Relaxed structures from a DFT study of these cases:
- bulk tetragonal (P4mm) PbTiO3; stress-free
- bulk fcc Pt; stress-free
- a shorted capacitor of tetragonal (P4mm) PbTiO3 (001) between Pt(001) electrodes; 25 cation planes thick, ending in PbO, fcc Pt strained to fit the film, abrupt single-domain model

They can include metastable forms, forms that only their symmetry keeps from distorting, and reference structures, such as a clean host or a free molecule. Many lattices were held, and may come from another functional. Learned potentials proposed many of the starting structures, and made any amorphous part.

A periodic stack of film and electrode (37 O, 13 Pb, 10 Pt and 12 Ti atoms), relaxed in r2SCAN+rVV10 with its third lattice vector free:
72
Lattice="3.8785 0 0 0 3.8785 0 0 0 63.3877" pbc="T T T"
O 1.939 0 1.546
O 0 1.939 1.546
Ti 1.939 1.939 1.863
O 1.939 1.939 3.634
Pb 0 0 4.093
O 1.939 0 5.702
O 0 1.939 5.702
Ti 1.939 1.939 6.037
O 1.939 1.939 7.809
Pb 0 0 8.266
O 1.939 0 9.871
O 0 1.939 9.871
Ti 1.939 1.939 10.204
O 1.939 1.939 11.975
Pb 0 0 12.432
O 1.939 0 14.038
O 0 1.939 14.038
Ti 1.939 1.939 14.371
O 1.939 1.939 16.143
Pb 0 0 16.602
O 1.939 0 18.209
O 0 1.939 18.209
Ti 1.939 1.939 18.543
O 1.939 1.939 20.315
Pb 0 0 20.772
O 1.939 0 22.377
O 0 1.939 22.377
Ti 1.939 1.939 22.709
O 1.939 1.939 24.481
Pb 0 0 24.938
O 1.939 0 26.544
O 0 1.939 26.544
Ti 1.939 1.939 26.878
O 1.939 1.939 28.65
Pb 0 0 29.109
O 1.939 0 30.715
O 0 1.939 30.715
Ti 1.939 1.939 31.049
O 1.939 1.939 32.822
Pb 0 0 33.279
O 1.939 0 34.884
O 0 1.939 34.884
Ti 1.939 1.939 35.216
O 1.939 1.939 36.989
Pb 0 0 37.446
O 1.939 0 39.052
O 0 1.939 39.052
Ti 1.939 1.939 39.385
O 1.939 1.939 41.158
Pb 0 0 41.616
O 1.939 0 43.223
O 0 1.939 43.223
Ti 1.939 1.939 43.557
O 1.939 1.939 45.329
Pb 0 0 45.791
O 1.939 0 47.396
O 0 1.939 47.396
Ti 1.939 1.939 47.732
O 1.939 1.939 49.516
Pb 0 0 49.994
Pt 0 0 52.65
Pt 1.939 1.939 52.694
Pt 1.939 0 54.666
Pt 0 1.939 54.666
Pt 1.939 1.939 56.637
Pt 0 0 56.72
Pt 1.939 0 58.687
Pt 0 1.939 58.687
Pt 0 0 60.579
Pt 1.939 1.939 60.873
O 1.939 1.939 62.856
Pb 0 0 63.33
